Relaxed structures: amorphous Si74Ca14Mg7Al5 oxynitride with 74% N

A learned potential made each cell by melting and quenching, and DFT then relaxed it at 0 K.

A cell of the glass, with its volume free (Al2Ca6Mg3N42O15Si33), relaxed in r2SCAN+rVV10:
101
Lattice="10.5301 0 0 0 10.5301 0 0 0 10.5301" pbc="T T T"
Ca 6.751 6.57 0.023
Si 6.62 0.153 0.105
Ca 9.931 4.626 0.36
N 7.752 9.458 0.573
O 0.375 2.635 0.746
N 8.979 6.896 0.744
Si 1.269 9.144 0.747
O 5.146 10.226 0.661
O 1.256 0.261 0.784
Si 7.412 2.965 0.905
N 1.581 5.452 0.865
O 6.777 1.495 0.959
N 6.113 4.158 0.962
Si 4.58 8.762 1.097
N 2.894 8.686 1.407
Si 0.435 1.384 1.742
N 3.728 2.975 1.912
Si 4.803 4.18 2.057
Si 9.597 7.268 2.239
N 5.806 8.144 2.237
N 0.508 8.525 2.226
Si 7.304 9.201 2.316
N 8.25 3.151 2.411
N 9.645 0.654 2.498
Si 1.374 5.577 2.551
N 10.153 5.767 2.938
N 4.603 5.55 2.954
N 8.562 8.368 3.032
Si 2.15 8.487 2.995
Si 8.348 1.543 3.135
N 1.424 1.752 3.055
N 7.119 0.218 3.187
Si 2.651 2.92 3.217
Al 9.905 9.57 3.342
Al 8.582 4.719 3.431
Si 5.733 6.793 3.425
N 2.12 6.889 3.559
N 2.176 4.499 3.666
N 7.234 6.045 3.794
N 2.486 9.708 4.074
Si 3.34 5.827 4.229
Si 2.023 0.765 4.345
N 3.288 1.945 4.527
N 4.676 7.226 4.727
O 5.706 3.405 4.837
Si 7.044 0.41 4.894
N 8.237 1.695 4.899
N 10.179 8.994 5.07
N 8.7 4.502 5.305
Ca 0.33 6.668 5.287
Si 4.623 2.276 5.378
Ca 4.401 9.44 5.447
O 5.614 0.979 5.548
Si 7.614 5.907 5.465
N 7.08 9.444 5.632
N 1.032 0.79 5.775
Si 8.646 8.894 5.953
Si 8.61 2.944 6.061
N 3.325 5.553 6.068
Si 4.719 6.612 6.327
N 8.451 7.163 6.28
Si 5.926 3.958 6.416
N 6.165 5.614 6.412
Si 0.248 9.898 6.408
O 1.657 3.413 6.458
Si 0.882 2.027 6.907
N 4.417 3.189 6.914
Si 2.95 4.209 7.137
O 3.857 0.388 7.165
N 9.846 2.554 7.228
N 7.22 3.068 7.197
N 9.263 9.982 7.225
N 1.498 9.204 7.416
N 4.631 7.855 7.478
N 0.178 6.773 7.694
Mg 0.228 4.587 7.807
Si 9.005 6.727 7.907
Ca 6.653 9.003 7.897
Si 2.547 10.438 7.962
Mg 5.205 1.57 8.103
O 1.666 1.324 8.275
Mg 8.658 1.165 8.372
N 8.884 5.124 8.429
Si 1.026 7.925 8.564
Si 7.721 3.977 8.65
N 2.206 4.436 8.702
N 8.17 7.778 8.935
Si 3.817 8.09 8.93
O 6.679 0.462 9.011
O 6.245 4.748 8.981
N 2.447 7.17 9.238
O 3.252 9.664 9.241
O 4.634 2.639 9.614
N 8.184 3.008 9.935
Si 5.175 4.074 10.014
Si 2.491 5.595 9.976
N 0.22 8.655 9.974
O 4.904 7.93 10.187
O 4.114 5.271 10.331
Si 8.989 8.305 10.299
Ca 2.463 2.37 10.38

A cell of the glass, with its volume free (Al2Ca6Mg3N40O14Si31), relaxed in r2SCAN+rVV10:
96
Lattice="10.2921 0 0 0 10.2921 0 0 0 10.2921" pbc="T T T"
N 4.269 9.418 0.146
Si 7.387 1.108 0.249
N 7.309 5.098 0.337
Mg 9.425 4.676 0.548
Si 2.911 0.189 0.622
Ca 4.522 4.697 0.576
Si 6.851 6.755 0.617
Si 9.148 8.855 0.74
N 3.447 1.842 0.914
N 3.165 6.548 0.875
N 8.681 0.202 1.037
Si 2.055 2.897 1.171
N 0.483 5.992 1.159
N 6.5 1.377 1.673
N 1.974 9.578 1.676
O 9.076 3.294 1.846
Si 2.042 5.827 1.852
O 0.933 1.989 2.027
Si 4.822 1.789 2.058
N 2.488 4.201 2.198
N 6.637 7.05 2.377
N 9.469 8.177 2.351
Si 7.78 0.501 2.621
N 4.939 3.423 2.582
Ca 7.1 4.054 2.569
Si 0.015 6.638 2.649
Mg 0.321 9.996 2.927
N 4.125 0.486 3.025
Si 9.906 2.505 2.971
Si 2.899 9.524 3.094
O 7.053 9.462 3.141
Si 8.125 7.373 3.247
N 8.968 5.809 3.374
N 1.551 6.566 3.394
Si 3.631 3.94 3.505
N 3.839 8.125 3.49
Al 5.656 8.399 3.49
N 9.083 1.085 3.56
N 10.271 3.445 4.337
Si 2.981 6.901 4.324
O 5.739 1.666 4.405
N 1.731 9.837 4.365
Si 4.198 1.244 4.547
O 3.221 2.637 4.543
N 3.654 5.323 4.515
Si 8.982 4.537 4.668
O 8.429 7.78 4.826
N 7.483 3.816 4.921
N 6.005 8.322 5.366
Ca 1.513 4.454 5.612
Al 6.703 2.29 5.679
N 3.993 0.03 5.759
Ca 5.63 5.093 5.771
Si 2.476 9.392 5.794
Ca 10.206 1.452 5.928
N 2.585 7.589 5.964
O 9.421 5.342 6.064
Si 7.493 7.925 6.133
Si 5.504 9.671 6.298
N 6.801 0.56 6.487
O 5.399 3.035 6.655
N 7.087 6.496 7.157
N 1.752 10.079 7.224
O 0.506 3.246 7.415
N 8.323 8.755 7.431
Si 8.568 5.5 7.46
O 4.433 6.246 7.479
Si 2.885 6.818 7.468
Si 7.82 0.107 7.753
N 2.963 2.746 7.844
N 5.339 8.78 7.827
O 9.142 1.004 7.861
O 2.05 5.385 7.903
O 7.921 4.132 8.045
Si 2.758 1.02 8.099
Si 4.709 2.615 8.068
Si 5.705 7.127 8.111
N 4.439 0.926 8.363
Si 1.684 3.724 8.397
N 9.575 6.29 8.535
Si 8.952 7.836 8.774
N 2.542 7.854 8.833
Si 1.421 9.267 8.784
Si 5.258 9.943 9.093
N 6.87 0.18 9.257
N 5.474 3.467 9.265
Si 7.066 3.874 9.434
N 1.918 0.45 9.526
Mg 1.047 6.5 9.599
N 10.236 8.763 9.567
Ca 10.115 1.686 9.72
N 5.428 6.967 9.826
O 7.961 2.542 9.946
N 1.297 3.566 10.043
Si 3.84 7.733 10.244
N 8.01 7.85 10.254

A cell of the glass, with its volume free (Al2Ca6Mg3N40O14Si31), relaxed in r2SCAN+rVV10:
96
Lattice="10.3653 0 0 0 10.3653 0 0 0 10.3653" pbc="T T T"
O 1.451 3.447 0.148
N 5.851 10.161 0.235
N 3.672 1.4 0.37
N 6.156 2.747 0.441
N 3.091 7.151 0.438
N 5.386 5.366 0.927
Si 4.732 6.855 0.904
O 9.187 1.8 0.981
Ca 8.988 4.146 1.223
O 8.188 6.221 1.165
N 0.344 7.809 1.305
Si 6.182 8.864 1.367
N 2.242 9.656 1.538
Si 2.05 7.988 1.68
Si 3.134 0.683 1.788
Si 1.613 3.35 1.82
O 1.923 1.755 2.239
Ca 4.713 3.66 2.218
N 4.988 7.96 2.198
Ca 10.346 10.321 2.23
Ca 7.292 1.693 2.342
N 2.647 4.545 2.258
N 7.573 9.035 2.324
Mg 9.028 7.335 2.419
O 4.355 0.672 2.919
N 0.247 3.554 2.889
O 7.614 3.855 2.935
N 2.356 7.243 3.291
Si 2.734 5.469 3.629
N 9.064 1.252 3.824
N 9.232 5.964 3.862
Al 4.628 7.329 3.968
Si 7.136 8.921 3.968
N 4.39 5.457 4.119
Si 10.189 2.428 4.23
Si 0.12 4.848 4.151
O 6.473 0.182 4.332
N 5.415 2.739 4.257
Si 8.117 4.639 4.257
Si 4.909 1.178 4.39
O 1.623 9.684 4.372
N 6.296 7.691 4.685
Si 2.031 8.122 4.779
N 1.637 5.072 4.915
N 8.561 9.223 4.881
Si 5.249 4.237 5.01
Si 8.168 0.568 5.053
N 9.44 3.769 5.095
N 1.108 1.887 5.22
N 6.815 4.977 5.351
Si 2.041 0.514 5.472
N 3.556 7.973 5.505
N 3.787 0.81 5.59
Si 6.771 6.61 5.904
N 0.709 7.748 5.978
Si 9.306 8.205 6.011
Mg 2.248 3.314 6.096
N 7.743 1.383 6.408
N 4.292 4.002 6.496
O 8.28 7.005 6.457
Mg 1.317 5.848 6.796
N 5.508 6.657 7.104
Si 4.143 7.778 7.08
N 1.984 10.129 7.053
Ca 9.331 2.945 7.237
N 9.624 9.239 7.347
Al 3.769 0.395 7.4
Si 0.92 8.9 7.387
Si 4.515 5.359 7.623
O 1.115 4.084 7.721
Si 7.042 0.965 7.84
Si 4.406 2.905 7.929
N 3.133 6.448 7.904
N 2.88 2.199 8.13
N 4.383 9.109 8.163
N 7.109 9.625 8.249
N 5.381 1.458 8.274
Si 8.66 9.101 8.71
N 0.266 1.794 8.909
O 7.993 1.78 8.936
Si 1.482 2.95 8.907
N 4.861 4.256 8.855
N 1.245 8.26 8.959
Si 5.771 9.118 9.188
Si 2.278 6.87 9.348
N 8.8 7.536 9.395
O 7.321 5.08 9.456
Ca 1.964 0.137 9.609
O 0.856 6.006 9.648
Si 9.322 1.34 9.814
O 9.321 10.05 9.902
Si 7.549 6.592 10.126
Si 0.036 7.424 10.051
Si 5.255 1.415 10.25
Si 5.956 4.31 10.154
N 6.127 7.7 10.211

A cell of the glass, with its volume free (Al3Ca6Mg3N43O15Si33), relaxed in r2SCAN+rVV10:
103
Lattice="10.6584 0 0 0 10.6584 0 0 0 10.6584" pbc="T T T"
Si 9.75 3.789 0.168
N 2.275 6.645 0.168
N 8.645 0.268 0.423
N 8.46 4.928 0.487
N 2.526 1.008 0.628
N 6.546 8.937 0.619
Si 8.195 9.239 0.582
Ca 2.461 3.385 0.806
Si 4.234 0.875 0.894
O 4.74 2.396 1.177
N 10.069 2.641 1.415
Ca 0.758 10.586 1.593
Si 8.697 1.502 1.685
N 0.372 6.606 1.704
Si 2.048 7.056 1.867
O 8.927 8.513 1.878
N 7.546 2.694 2.006
Si 7.68 4.412 2.013
N 4.506 10.239 2.037
Si 5.812 9.139 2.132
N 6.097 4.994 2.339
N 2.086 8.643 2.385
Si 4.946 6.121 2.63
O 1.136 4 2.71
N 3.236 5.868 2.677
Al 9.621 6.826 2.785
Si 10.219 3.602 2.929
N 9.325 0.38 3.043
Si 3.144 9.77 3.035
N 9 5.004 3.132
N 5.475 7.681 3.096
N 6.993 9.905 3.136
Ca 5.678 2.812 3.28
Si 8.662 9.415 3.297
N 2.27 0.504 3.484
N 3.448 3.241 3.716
Si 2.417 4.563 3.681
N 9.348 8.111 4.218
Si 3.254 1.681 4.295
N 9.621 2.828 4.283
O 3.747 9.035 4.41
Si 9.17 1.246 4.58
Si 6.373 10.638 4.582
N 4.873 0.848 4.67
Si 5.133 8.18 4.794
N 1.642 5.352 4.898
N 7.477 1.172 5.073
Al 8.701 4.372 5.087
Mg 1.303 0.242 5.242
Ca 2.118 7.593 5.366
O 6.924 3.709 5.584
N 6.284 9.241 5.589
O 8.213 6.116 5.656
N 10.04 0.477 5.755
Si 9.283 7.356 5.77
N 4.642 7.061 5.942
N 2.816 1.545 5.951
Si 4.225 0.592 6.327
Si 6.851 2.19 6.297
Si 0.715 5.148 6.276
O 0.061 6.723 6.251
O 9.995 4.266 6.362
N 1.09 9.392 6.666
Ca 6.404 5.679 6.951
Si 10.166 9.988 7.002
N 8.993 8.49 7.106
N 3.813 9.688 7.112
N 5.443 1.542 7.238
Al 7.078 9.093 7.298
O 8.039 2.393 7.422
Si 4.411 7.99 7.38
N 1.697 4.568 7.543
Ca 10.6 2.275 7.557
Mg 2.983 2.759 7.706
Si 2.18 9.986 7.795
N 3.229 7.014 8.28
N 5.897 8.007 8.291
N 10.026 0.201 8.432
N 2.16 1 8.366
N 7.206 10.514 8.442
Si 2.865 5.297 8.488
O 8.272 6.394 8.631
Si 9.383 7.619 8.739
Si 5.886 0.815 8.831
Si 7.707 3 8.885
N 6.784 4.37 8.945
N 3.66 4.094 9.311
N 0.126 6.989 9.258
Si 8.704 10.497 9.31
N 2.265 9.369 9.439
O 9.251 2.998 9.473
O 6.68 2.009 9.7
Si 2.802 0.351 9.768
Si 7.531 5.571 9.833
Si 2.887 7.831 9.79
N 8.752 8.791 9.764
N 4.589 0.462 9.873
Si 5.832 7.963 10.029
Mg 5.33 3.496 10.249
O 0.484 4.569 10.536
O 6.386 6.493 10.493
O 4.318 8.07 10.558
Si 0.595 6.282 10.653

A cell of the glass, with its volume free (Al2Ca6Mg3N42O15Si33), relaxed in r2SCAN+rVV10:
101
Lattice="10.597 0 0 0 10.597 0 0 0 10.597" pbc="T T T"
N 5.338 5.142 0.089
O 0.85 2.423 0.152
Si 6.976 4.461 0.224
Mg 1.382 6.478 0.202
N 1.79 8.424 0.168
N 9.918 6.333 0.52
O 4.756 9.878 0.494
Si 1.332 0.926 0.584
N 7.89 3.144 0.603
Mg 2.812 3.235 0.789
Ca 9.971 3.861 0.908
N 2.929 1.195 1.004
Si 7.733 1.607 1.164
O 9.181 0.904 1.373
O 7.402 5.528 1.404
N 2.782 5.523 1.507
Si 4.532 5.29 1.586
Si 7.111 7.124 1.603
Si 3.902 0.04 1.693
Si 1.491 8.884 1.768
N 5.319 7.031 1.89
N 0.777 10.495 1.985
Si 9.771 6.694 2.216
N 4.696 3.707 2.274
N 3.116 9.225 2.398
N 0.807 7.414 2.551
Si 10.149 0.929 2.701
N 8.364 7.556 2.655
N 7.078 1.699 2.754
N 0.152 2.509 2.944
O 9.84 5.116 2.871
Si 4.27 8.018 2.858
Si 2.027 6.214 2.968
N 4.646 0.777 3.066
Si 5.492 2.388 3.077
Si 0.088 3.952 3.778
N 3.35 6.894 3.796
Ca 2.225 0.696 3.912
N 1.492 5.009 4.036
N 9.353 0.31 4.095
N 5.072 8.704 4.224
Si 7.804 1.172 4.308
Ca 3.959 4.544 4.491
Si 5.136 10.432 4.488
O 5.507 2.898 4.631
Ca 7.58 8.396 4.617
O 2.714 2.61 4.754
N 6.703 0.061 5.008
Si 4.065 7.638 5.213
N 8.03 2.49 5.347
N 10.409 3.93 5.495
O 4.036 0.21 5.627
O 5.044 6.354 5.609
N 1.132 9.893 5.62
Si 1.045 5.13 5.723
Si 10.062 10.391 5.66
Al 6.393 2.875 6.178
N 9.066 9.144 6.211
Si 2.818 2.777 6.304
Si 9.377 2.796 6.315
N 0.693 6.713 6.29
Si 1.421 8.333 6.332
N 3.115 8.326 6.346
O 10.045 1.227 6.577
N 2.387 4.458 6.62
N 6.841 4.697 6.846
Si 6.001 6.18 6.95
Al 2.859 10.318 6.858
O 4.464 2.873 6.966
N 6.99 7.571 7.015
Mg 6.747 10.137 7.021
N 2.4 1.578 7.45
Si 8.524 8.196 7.476
O 6.771 1.47 7.558
N 9.092 3.298 7.936
Si 0.468 6.897 8.033
N 0.934 8.544 8.015
Si 2.827 5.116 8.15
N 4.582 5.769 8.141
Si 7.76 4.232 8.188
Si 3.653 2.233 8.392
N 9.392 7.015 8.421
O 8.403 9.507 8.63
N 3.148 9.808 8.706
N 5.823 9.452 8.825
Ca 9.712 1.205 8.903
N 1.548 5.899 8.881
Si 6.385 1.724 9.13
N 6.397 3.476 9.157
N 3.373 3.741 9.229
Si 4.956 4.466 9.209
N 4.731 1.379 9.331
Si 1.674 9.295 9.344
O 7.853 5.338 9.542
Si 4.531 10.3 9.473
O 0.835 0.074 9.832
Si 7.214 9.511 9.778
Ca 4.752 7.531 9.874
Si 8.764 6.766 9.98
N 7.255 0.683 10.294
N 7.463 7.901 10.585

A cell of the glass, with its volume free (Al2Ca6Mg3N40O14Si31), relaxed in r2SCAN+rVV10:
96
Lattice="10.4494 0 0 0 10.4494 0 0 0 10.4494" pbc="T T T"
Si 1.159 1.707 0.245
Mg 9.349 3.874 0.396
O 3.55 4.448 0.357
Si 3.655 10.361 0.63
N 2.54 1.121 0.861
Al 10.254 8.194 0.981
N 0.981 6.803 1.129
N 0.26 2.572 1.281
N 4.306 6.945 1.435
Ca 7.005 7.636 1.547
Si 7.305 0.594 1.639
N 6.179 1.811 1.743
Si 3.907 5.267 1.72
O 4.262 9.556 1.983
N 8.829 1.03 2.342
O 9.043 3.984 2.419
O 9.437 8.588 2.403
N 5.212 4.49 2.466
O 2.516 5.097 2.588
Si 9.722 2.461 2.672
Si 1.401 6.368 2.723
Si 4.027 8.105 2.765
N 7.215 9.713 2.839
Ca 2.157 2.56 2.937
Si 5.622 2.82 2.902
N 7.654 6.075 3.084
Si 8.973 9.973 3.114
N 2.473 7.652 3.37
Si 6.387 5.109 3.598
Si 9.084 5.229 3.582
N 0.096 6.085 3.747
O 4.334 2.29 3.755
O 6.849 3.413 3.884
N 5.263 7.963 3.975
N 2.465 0.432 4.208
N 10.288 2.432 4.208
Si 6.337 9.335 4.293
O 10.017 10.091 4.39
Si 3.896 1.008 4.823
N 5.389 0.122 4.962
O 2.136 3.402 5.041
Si 2.386 7.721 5.077
Si 1.18 10.333 5.124
N 8.657 4.632 5.17
N 5.867 5.152 5.267
Ca 9.622 7.737 5.309
Si 0.754 2.804 5.55
N 7.62 9.141 5.456
Al 5.145 6.881 5.57
Si 7.104 3.921 5.719
N 1.293 8.743 5.748
Ca 8.784 1.047 5.904
N 3.334 6.652 5.9
O 6.785 2.233 6.043
Ca 3.851 4.051 6.05
N 0.817 1.188 6.288
Si 5.691 1.015 6.433
N 4.129 1.679 6.424
Si 9.208 4.726 6.778
N 0.186 3.801 6.925
Si 7.059 8.947 7.043
N 5.949 7.636 7.056
N 7.725 4.127 7.359
O 9.305 6.3 7.398
Mg 2.547 6.479 7.709
N 6.307 10.406 7.707
Si 0.517 0.881 7.934
N 9.351 0.592 8.127
N 2.656 4.349 8.188
O 1.686 10.182 8.296
N 8.223 8.598 8.354
Ca 3.383 1.613 8.518
Si 1.043 3.83 8.455
Si 5.774 7.102 8.638
Si 8.522 6.966 8.717
N 5.316 3.802 8.827
Si 6.94 4.358 8.831
N 1.22 7.37 8.86
N 1.08 2.151 9.023
N 7.084 6.091 9.134
N 4.215 6.438 9.101
Si 3.951 4.696 9.229
Si 8.939 9.963 9.327
Si 1.449 8.966 9.377
Si 6.057 10.068 9.447
N 0.198 4.752 9.574
N 5.619 8.401 9.796
N 4.839 0.604 10.032
O 7.628 3.516 10.047
Si 0.574 6.303 10.001
O 9.345 6.992 10.19
N 10.433 9.552 10.22
Mg 5.943 2.425 10.324
Si 4.083 7.708 10.326
N 2.918 8.954 10.299
N 7.544 10.378 10.413
